Relaxed surfaces of MgCu2Be3 (P6/mmm)

Miller indices refer to the conventional cell with roughly a = 4.5 Å, c = 3.7 Å. A slab's termination, or an adsorbate's site, needn't be the most stable one. Unless it was free, the lattice is the bulk crystal's, which may come from another functional.

A (10-10) slab (12 Be, 8 Cu and 4 Mg atoms), relaxed in r2SCAN with the first 9 atoms held:
24
Lattice="3.746 0 0 0 4.5775 0 0 0 28.8555" pbc="T T F"
Be 1.873 1.144 11.785
Be 1.873 3.433 11.785
Cu 0 2.289 12.446
Mg 0 0 13.767
Be 1.873 2.289 13.767
Cu 0 2.289 15.088
Be 1.873 1.144 15.749
Be 1.873 3.433 15.749
Cu 0 0 16.41
Cu 0 2.289 7.279
Be 1.873 1.157 7.836
Be 1.873 3.421 7.836
Cu 0 0 8.399
Be 1.873 0 9.803
Mg 0 2.289 9.832
Cu 0 0 11.117
Be 1.873 0 17.728
Mg 0 2.289 17.733
Cu 0 0 19.018
Be 1.873 1.124 19.707
Be 1.873 3.454 19.707
Cu 0 2.289 20.413
Be 1.873 2.289 21.535
Mg 0 0 21.637

A (11-21) slab (36 Be, 24 Cu and 12 Mg atoms), relaxed in r2SCAN:
72
Lattice="7.9285 0 0 0 8.7797 0 0 0 26.0384" pbc="T T F"
Be 0 8.405 7.446
Mg 0 2.228 8.125
Mg 3.964 6.67 8.14
Be 1.966 0.202 8.158
Be 5.963 0.202 8.158
Cu 2.702 2.405 8.216
Cu 5.226 2.405 8.216
Be 2.057 4.607 8.246
Be 5.871 4.607 8.246
Cu 1.296 6.774 8.173
Cu 6.633 6.774 8.173
Be 0 5.147 9.032
Be 3.964 0.735 9.067
Be 1.993 1.38 10.096
Be 5.936 1.38 10.096
Cu 1.306 3.559 10.064
Mg 3.964 3.607 10.142
Cu 6.623 3.559 10.064
Be 1.984 5.788 10.105
Be 5.944 5.788 10.105
Cu 2.653 7.962 10.085
Cu 5.275 7.962 10.085
Mg 0 7.951 10.154
Be 0 1.981 11.077
Be 3.964 6.379 11.098
Mg 3.964 0.385 12.032
Be 1.986 2.588 12.035
Be 5.942 2.588 12.035
Mg 0 4.759 12.038
Be 1.975 6.983 12.041
Be 5.954 6.983 12.041
Cu 1.327 0.394 12.059
Cu 6.602 0.394 12.059
Cu 2.628 4.78 12.051
Cu 5.301 4.78 12.051
Be 3.964 3.18 13.023
Be 0 7.56 13.015
Mg 0 1.575 14.006
Cu 2.638 1.566 13.979
Cu 5.291 1.566 13.979
Be 1.99 3.757 13.998
Be 5.939 3.757 13.998
Cu 1.336 5.96 13.987
Mg 3.964 5.981 14.001
Cu 6.592 5.96 13.987
Be 1.978 8.152 14.004
Be 5.95 8.152 14.004
Be 0 4.36 14.941
Be 3.964 8.759 14.961
Be 1.971 0.58 15.942
Be 5.957 0.58 15.942
Mg 3.964 2.789 15.884
Be 1.98 4.951 15.933
Be 5.949 4.951 15.933
Mg 0 7.132 15.897
Cu 1.311 2.778 15.954
Cu 6.618 2.778 15.954
Cu 2.659 7.18 15.975
Cu 5.27 7.18 15.975
Be 0 1.225 16.972
Be 3.964 5.593 17.006
Be 1.907 6.133 17.792
Be 6.022 6.133 17.792
Cu 1.262 8.335 17.823
Cu 6.666 8.335 17.823
Be 1.999 1.758 17.88
Be 5.93 1.758 17.88
Cu 2.669 3.966 17.866
Cu 5.26 3.966 17.866
Mg 0 4.069 17.898
Mg 3.964 8.511 17.914
Be 3.964 2.335 18.592

A (11-20) slab (30 Be, 20 Cu and 10 Mg atoms), relaxed in r2SCAN:
60
Lattice="7.492 0 0 0 7.9285 0 0 0 25.7638" pbc="T T F"
Be 1.873 1.935 7.422
Be 1.873 5.994 7.422
Mg 0.122 0 8.268
Mg 3.624 0 8.268
Cu 3.748 2.7 8.338
Cu 7.49 2.7 8.338
Be 1.873 3.964 8.254
Cu 3.748 5.228 8.338
Cu 7.49 5.228 8.338
Be 5.619 3.964 8.402
Be 5.619 1.943 9.389
Be 5.619 5.985 9.389
Be 1.873 1.993 9.527
Be 1.873 5.936 9.527
Be 5.619 0 10.545
Cu 3.755 1.313 10.584
Cu 7.483 1.313 10.584
Mg 0.02 3.964 10.63
Mg 3.726 3.964 10.63
Cu 3.755 6.615 10.584
Cu 7.483 6.615 10.584
Be 1.873 0 10.658
Be 5.619 1.992 11.71
Be 5.619 5.937 11.71
Be 1.873 1.972 11.77
Be 1.873 5.957 11.77
Mg 0 0 12.882
Mg 3.746 0 12.882
Cu 0 2.631 12.882
Cu 3.746 2.631 12.882
Be 1.873 3.964 12.881
Be 5.619 3.964 12.883
Cu 0 5.297 12.882
Cu 3.746 5.297 12.882
Be 5.619 1.972 13.994
Be 5.619 5.957 13.994
Be 1.873 1.992 14.054
Be 1.873 5.937 14.054
Be 5.619 0 15.106
Mg 3.766 3.964 15.134
Mg 7.472 3.964 15.134
Be 1.873 0 15.219
Cu 0.009 1.313 15.18
Cu 3.737 1.313 15.18
Cu 0.009 6.615 15.18
Cu 3.737 6.615 15.18
Be 5.619 1.993 16.237
Be 5.619 5.936 16.237
Be 1.873 1.943 16.375
Be 1.873 5.985 16.375
Cu 0.002 2.7 17.426
Cu 3.744 2.7 17.426
Be 1.873 3.964 17.362
Cu 0.002 5.228 17.426
Cu 3.744 5.228 17.426
Mg 3.868 0 17.496
Mg 7.37 0 17.496
Be 5.619 3.964 17.509
Be 5.619 1.935 18.342
Be 5.619 5.994 18.342

A (0001) slab (12 Be, 8 Cu and 4 Mg atoms), relaxed in r2SCAN with the first 12 atoms held:
24
Lattice="4.5775 0 0 -2.2888 3.9642 0 0 0 27.431" pbc="T T F"
Mg 0 0 10.906
Cu 2.289 1.321 10.906
Cu 0 2.643 10.906
Be 2.289 0 12.779
Be -1.144 1.982 12.779
Be 1.144 1.982 12.779
Mg 0 0 14.652
Cu 2.289 1.321 14.652
Cu 0 2.643 14.652
Be 2.289 0 16.525
Be -1.144 1.982 16.525
Be 1.144 1.982 16.525
Cu 2.289 1.321 7.228
Cu 0 2.643 7.228
Mg 0 0 7.347
Be 2.289 0 9.055
Be -1.144 1.982 9.055
Be 1.144 1.982 9.055
Mg 0 0 18.402
Cu 2.289 1.321 18.385
Cu 0 2.643 18.385
Be 2.289 0 20.207
Be -1.144 1.982 20.207
Be 1.144 1.982 20.207

A (21-30) slab (21 Be, 14 Cu and 7 Mg atoms), relaxed in r2SCAN with the first 18 atoms held:
42
Lattice="3.746 0 0 0 12.111 0 0 0 25.5576" pbc="T T F"
Cu 0 10.381 10.656
Be 1.873 3.028 10.906
Be 1.873 9.083 10.906
Cu 0 7.786 11.156
Mg 0 5.19 11.655
Be 1.873 11.246 11.655
Cu 0 2.595 12.154
Be 1.873 1.298 12.404
Be 1.873 7.353 12.404
Cu 0 0 12.654
Be 1.873 3.46 13.153
Mg 0 9.516 13.153
Cu 0 6.921 13.653
Be 1.873 5.623 13.903
Be 1.873 11.678 13.903
Cu 0 4.325 14.152
Mg 0 1.73 14.652
Be 1.873 7.786 14.652
Be 1.873 10.49 7.358
Cu 0 1.688 7.785
Be 1.873 0.47 7.94
Cu 0 11.268 8.113
Mg 0 8.682 8.63
Be 1.873 2.596 8.68
Cu 0 6.003 9.221
Be 1.873 4.762 9.422
Be 1.873 10.804 9.459
Cu 0 3.488 9.587
Be 1.873 6.94 10.071
Mg 0 0.865 10.194
Cu 0 11.269 15.12
Be 1.873 9.979 15.393
Be 1.873 3.946 15.469
Cu 0 8.645 15.702
Be 1.873 12.108 16.082
Mg 0 6.084 16.168
Cu 0 3.381 16.613
Be 1.873 8.299 16.76
Be 1.873 2.182 16.91
Cu 0 0.898 17.185
Mg 0 10.417 17.609
Be 1.873 0.388 18.171
